Relaxed surfaces of SrZrTeO6 (P312)

Miller indices refer to the conventional cell with roughly a = 5.5 Å, c = 5.3 Å. A slab's termination, or an adsorbate's site, needn't be the most stable one. Unless it was free, the lattice is the bulk crystal's, which may come from another functional.

A (0001) slab (36 O, 6 Sr, 6 Te and 6 Zr atoms), relaxed in r2SCAN:
54
Lattice="5.4134 0 0 0 9.3763 0 0 0 31.228" pbc="T T F"
Sr 5.264 9.116 8.246
O 3.562 2.707 9.113
O 0.994 1.597 9.225
O 0.573 4.844 9.178
O 4.014 6.803 9.195
O 3.225 0.062 9.288
O 1.115 7.531 9.327
Zr 5.29 3.185 10.111
Te 2.611 1.575 10.329
Te 0.056 6.258 10.333
Zr 2.784 7.775 10.572
O 1.628 2.879 11.323
O 4.631 4.832 11.324
O 4.189 1.82 11.413
O 1.649 6.269 11.444
O 2.025 0.125 11.486
O 4.642 7.602 11.51
Sr 5.39 0.191 12.995
Sr 2.705 4.51 12.961
O 3.374 0.121 14.522
O 1.187 1.782 14.546
O 0.667 4.797 14.535
O 3.757 6.344 14.498
O 0.842 7.591 14.49
O 3.719 2.832 14.563
Zr 2.653 7.817 15.524
Te 5.362 6.255 15.569
Te 2.758 1.566 15.659
Zr 0.053 3.129 15.704
O 2.04 0.109 16.693
O 4.363 1.656 16.73
O 1.865 2.903 16.738
O 4.747 4.809 16.706
O 1.519 6.47 16.682
O 4.401 7.52 16.665
Sr 2.73 4.879 18.233
Sr 0.002 9.198 18.267
O 3.478 2.914 19.718
O 0.681 4.813 19.742
O 1.058 1.581 19.784
O 3.931 6.508 19.815
O 3.489 0.143 19.904
O 1.079 7.567 19.905
Zr 5.337 3.087 20.656
Te 2.651 1.569 20.895
Te 0.096 6.263 20.899
Zr 2.83 7.873 21.117
O 1.592 2.843 21.901
O 4.895 4.75 21.94
O 4.106 2.115 22.033
O 1.712 6.285 22.003
O 2.134 0.156 22.05
O 4.558 7.395 22.115
Sr 2.856 4.427 22.982

A (0001) slab (18 O, 3 Sr, 3 Te and 3 Zr atoms), relaxed in r2SCAN with the first 9 atoms held:
27
Lattice="5.4134 0 0 -2.7067 4.6882 0 0 0 29.6774" pbc="T T F"
Sr 0 0 12.976
O 3.375 0.111 14.527
O 1.116 1.71 14.527
O 3.629 2.867 14.527
Te 2.707 1.563 15.614
Zr 0 3.125 15.614
O 2.038 0.111 16.701
O 4.298 1.71 16.701
O 1.784 2.867 16.701
Sr 0 0 8.078
O 3.203 0.037 8.925
O 1.138 1.896 8.925
O 3.78 2.755 8.925
Te 2.707 1.563 10.101
Zr 0 3.125 10.261
O 1.921 0.113 11.17
O 4.355 1.607 11.17
O 1.844 2.968 11.17
Sr 0 0 18.441
O 3.3 0.066 19.739
O 1.114 1.798 19.739
O 3.706 2.824 19.739
Te 2.707 1.563 20.809
Zr 0 3.125 21.102
O 1.976 0.162 21.882
O 4.285 1.63 21.882
O 1.859 2.895 21.882

A (10-11) slab (18 O, 3 Sr, 3 Te and 3 Zr atoms), relaxed in r2SCAN with the first 9 atoms held:
27
Lattice="5.4134 0 0 2.7067 7.058 0 0 0 24.7189" pbc="T T F"
O 3.629 3.064 11.205
O 4.745 5.973 11.205
Zr 5.413 4.048 11.734
O 1.116 2.295 12.07
Sr 0 0 12.318
O 7.197 4.689 12.649
Te 2.707 3.01 12.902
O 3.375 1.233 13.264
O 4.298 3.92 13.514
O 6.46 6.119 7.777
O 4.805 2.002 7.897
Zr 5.33 0.292 8.396
O 3.841 5.413 8.574
Sr 2.821 3.132 8.759
O 1.863 0.761 9.097
Te 5.422 6.095 9.357
O 6.096 4.314 9.823
O 6.997 7.013 10.138
O 3.821 6.864 14.607
O 2.066 2.864 14.763
Zr 2.797 0.989 15.269
O 6.609 6.205 15.539
Sr 5.372 4.015 15.694
O 4.606 1.467 16.213
Te 2.875 6.836 16.226
O 1.609 0.796 16.946
O 3.34 5.24 16.972

A (11-22) slab (36 O, 6 Sr, 6 Te and 6 Zr atoms), relaxed in r2SCAN:
54
Lattice="7.5592 0 0 0 9.3763 0 0 0 27.3363" pbc="T T F"
O 7.396 0.098 7.835
O 1.859 1.86 8.556
O 2.087 7.556 8.669
Zr 0.293 7.832 9.035
Sr 3.75 9.28 9.017
Te 0.177 1.451 9.126
O 5.836 1.779 9.119
O 5.595 7.611 9.397
O 5.209 4.822 9.55
O 0.415 0.055 10.393
O 0.143 2.888 10.409
O 7.545 6.239 10.351
Zr 5.601 3.182 10.691
Te 5.637 6.264 10.732
Sr 1.897 4.699 10.878
O 3.746 6.438 11.166
O 3.607 2.85 11.252
O 3.5 0.102 11.475
O 5.948 4.796 11.982
O 5.81 7.511 12.226
O 5.65 1.746 12.3
Te 3.78 1.571 12.699
Zr 3.787 7.803 12.733
Sr 7.466 0.006 12.882
O 1.883 1.683 13.065
O 1.741 7.582 13.234
O 1.505 4.815 13.38
O 4.116 0.127 13.957
O 3.88 2.893 14.102
O 3.738 6.371 14.271
Sr 5.714 4.695 14.454
Zr 1.834 3.114 14.604
Te 1.841 6.259 14.637
O 7.529 6.435 15.037
O 7.369 2.823 15.11
O 7.232 0.107 15.354
O 2.121 4.79 15.862
O 2.013 7.538 16.085
O 1.875 1.75 16.17
Sr 3.723 0.011 16.458
Te 7.543 1.576 16.604
Zr 0.02 7.87 16.645
O 5.206 4.743 16.944
O 5.478 7.576 16.928
O 5.635 1.551 16.986
O 0.412 0.134 17.786
O 0.026 2.923 17.939
Te 5.444 6.139 18.211
O 7.344 6.467 18.217
Zr 5.327 3.143 18.301
Sr 1.871 4.591 18.319
O 3.534 2.868 18.667
O 3.762 6.548 18.781
O 5.784 4.786 19.502

A (2-1-12) slab (36 O, 6 Sr, 6 Te and 6 Zr atoms), relaxed in r2SCAN:
54
Lattice="7.5592 0 0 0 9.3763 0 0 0 25.4704" pbc="T T F"
O 4.724 4.588 7.43
O 6.999 1.898 7.77
O 4.196 2.065 7.914
O 4.14 7.489 8.041
O 7.347 7.51 8.061
Te 5.759 3.165 8.165
Sr 2.037 4.738 8.201
Zr 5.908 6.363 8.187
O 7.082 4.582 8.356
Sr 7.549 0.001 9.631
O 2.518 9.222 9.586
Zr 3.728 1.517 9.815
O 2.354 6.459 9.82
O 2.225 3.014 9.882
Te 3.774 7.771 9.879
O 5.381 2.982 10.005
O 5.216 6.461 10.123
O 5.011 9.243 10.119
O 0.624 4.587 11.489
O 0.438 1.824 11.598
Te 1.859 3.129 11.791
O 0.276 7.648 11.8
O 3.408 7.667 11.775
O 3.269 1.818 11.86
Sr 5.632 4.705 11.883
Zr 1.853 6.254 11.872
O 3.1 4.572 12.111
O 6.204 9.26 13.36
Sr 3.671 0.017 13.588
Zr 7.45 1.566 13.598
O 6.034 6.506 13.611
O 1.468 2.959 13.67
O 5.895 2.979 13.695
Te 7.444 7.817 13.679
O 1.306 6.512 13.872
O 1.12 9.275 13.981
O 4.087 1.773 15.348
O 4.292 4.555 15.351
O 3.922 7.67 15.465
Te 5.53 3.083 15.592
O 7.079 7.702 15.589
O 6.949 1.771 15.65
Zr 5.575 6.205 15.655
Sr 1.754 4.689 15.84
O 6.786 4.534 15.884
O 2.221 9.27 17.114
Sr 7.267 0.05 17.269
Zr 3.395 1.675 17.283
Te 3.544 7.853 17.306
O 1.956 2.822 17.41
O 5.163 2.801 17.429
O 5.107 6.753 17.556
O 2.304 6.586 17.701
O 4.579 9.277 18.041
